Relaxed structures: Fm-3m ThN(100) on P-4m2 InGaAs2(001) [zincblende (100)]

5 cells of ThN(100) on 4 of InGaAs2(001), with [031] along [010]; the film is strained by +1.2% and +1.2% in the plane and −0.6% along its normal. The learned potential PET-MAD placed the film on the substrate, for up to three pairs of terminations. DFT then relaxed up to 6 Å on each side of the interface, with the rest of the substrate held and the rest of the film rigid, and the same atoms of each slab alone.

The strained slab of Fm-3m ThN(100) alone (25 N and 25 Th atoms), relaxed in r2SCAN+rVV10:
50
Lattice="0 8.2574 0 -8.2574 0 0 0 0 23.04" pbc="T T F"
N -6.386 0.353 6.425
N -3.084 2.005 6.427
N -8.037 3.656 6.427
N -4.734 5.307 6.426
N -1.431 6.958 6.425
Th -0.606 1.176 6.484
Th -5.561 2.829 6.484
Th -2.257 4.481 6.484
Th -7.212 6.132 6.484
Th -3.909 7.783 6.484
N -0.606 1.175 8.905
N -5.561 2.826 8.904
N -2.258 4.477 8.904
N -7.212 6.128 8.905
N -3.909 7.78 8.906
Th -6.386 0.35 8.995
Th -3.083 2.001 8.995
Th -8.037 3.653 8.995
Th -4.735 5.305 8.995
Th -1.432 6.956 8.995
N -6.386 0.348 11.52
Th -0.606 1.174 11.52
N -3.083 1.999 11.52
Th -5.56 2.825 11.52
N -8.037 3.651 11.52
Th -2.257 4.477 11.52
N -4.734 5.302 11.52
Th -7.212 6.128 11.52
N -1.431 6.954 11.52
Th -3.909 7.78 11.52
Th -6.381 0.343 14.004
Th -3.078 1.994 14.004
Th -8.033 3.646 14.004
Th -4.73 5.297 14.004
Th -1.427 6.949 14.004
N -0.602 1.174 14.145
N -5.556 2.825 14.145
N -2.253 4.477 14.145
N -7.208 6.128 14.145
N -3.905 7.78 14.145
N -6.379 0.352 16.436
N -3.076 2.003 16.436
N -8.03 3.655 16.436
N -4.727 5.306 16.436
N -1.424 6.958 16.436
Th -0.599 1.165 16.5
Th -5.554 2.816 16.5
Th -2.251 4.468 16.5
Th -7.205 6.119 16.5
Th -3.902 7.771 16.5

The interface (32 As, 16 Ga, 16 In, 25 N and 25 Th atoms), relaxed in r2SCAN+rVV10:
114
Lattice="0 8.2574 0 -8.2574 0 0 0 0 48" pbc="T T F"
In 0 0.005 7.085
In -4.129 4.133 7.085
As -4.127 1.664 7.336
As 0.001 2.473 7.334
As -8.255 5.793 7.336
As -4.128 6.602 7.334
Ga -6.194 2.063 8.786
Ga -2.065 2.064 8.785
Ga -6.193 6.193 8.785
Ga -2.065 6.191 8.786
As -6.18 4.128 10.182
As -2.076 4.127 10.183
As -6.205 8.255 10.183
As -2.051 8.256 10.182
In -4.129 0 11.78
In 0 0 11.78
In -4.129 4.129 11.78
In 0 4.129 11.78
As -4.129 2.064 13.382
As 0 2.064 13.382
As -4.129 6.193 13.382
As 0 6.193 13.382
Ga -6.193 2.064 14.745
Ga -2.064 2.064 14.745
Ga -6.193 6.193 14.745
Ga -2.064 6.193 14.745
As -6.193 0 16.107
As -2.064 0 16.107
As -6.193 4.129 16.107
As -2.064 4.129 16.107
In -4.129 0 17.709
In 0 0 17.709
In -4.129 4.129 17.709
In 0 4.129 17.709
As -4.129 2.064 19.311
As 0 2.064 19.311
As -4.129 6.193 19.311
As 0 6.193 19.311
Ga -6.193 2.064 20.674
Ga -2.064 2.064 20.674
Ga -6.193 6.193 20.674
Ga -2.064 6.193 20.674
As -6.193 0 22.036
As -2.064 0 22.036
As -6.193 4.129 22.036
As -2.064 4.129 22.036
In -4.129 0 23.638
In 0 0 23.638
In -4.129 4.129 23.638
In 0 4.129 23.638
As -4.371 2.028 25.182
As -8.088 6.198 25.186
As -0.222 2.119 25.29
As -3.933 6.187 25.307
Ga -2.415 1.94 26.632
Ga -6.4 1.997 26.646
Ga -6.067 6.138 26.596
Ga -1.761 6.293 26.698
As -1.576 0.155 28.046
As -6.327 8.182 28.007
As -6.088 4.07 28.089
As -3.74 3.232 28.427
In -1.284 4.276 28.375
In -3.85 7.276 28.691
Th -2.627 1.868 30.833
Th -0.982 6.871 30.828
Th -7.578 3.556 30.906
Th -4.323 5.06 30.914
Th -5.995 0.273 30.963
N -0.123 1.064 31.238
N -1.834 4.541 31.205
N -6.931 5.989 31.221
N -3.467 7.85 31.193
N -5.243 2.58 31.256
N -1.017 6.868 33.331
N -5.971 0.236 33.438
N -2.652 1.9 33.366
N -7.627 3.55 33.394
N -4.315 5.205 33.4
Th -3.485 7.658 33.545
Th -0.208 1.076 33.586
Th -5.113 2.725 33.589
Th -1.835 4.375 33.55
Th -6.802 6.021 33.575
Th -5.968 0.249 36.105
N -0.188 1.075 36.105
Th -2.665 1.901 36.105
N -5.143 2.726 36.105
Th -7.62 3.552 36.105
N -1.84 4.378 36.105
Th -4.317 5.204 36.105
N -6.794 6.029 36.105
Th -1.014 6.855 36.105
N -3.491 7.681 36.105
Th -0.184 1.07 38.59
Th -5.138 2.721 38.59
Th -1.835 4.373 38.59
Th -6.79 6.024 38.59
Th -3.487 7.676 38.59
N -5.965 0.249 38.73
N -2.662 1.901 38.73
N -7.616 3.552 38.73
N -4.313 5.204 38.73
N -1.01 6.855 38.73
N -0.181 1.079 41.022
N -5.136 2.73 41.022
N -1.833 4.382 41.022
N -6.787 6.033 41.022
N -3.484 7.685 41.022
Th -5.962 0.24 41.085
Th -2.659 1.892 41.085
Th -7.613 3.543 41.085
Th -4.31 5.195 41.085
Th -1.007 6.846 41.085
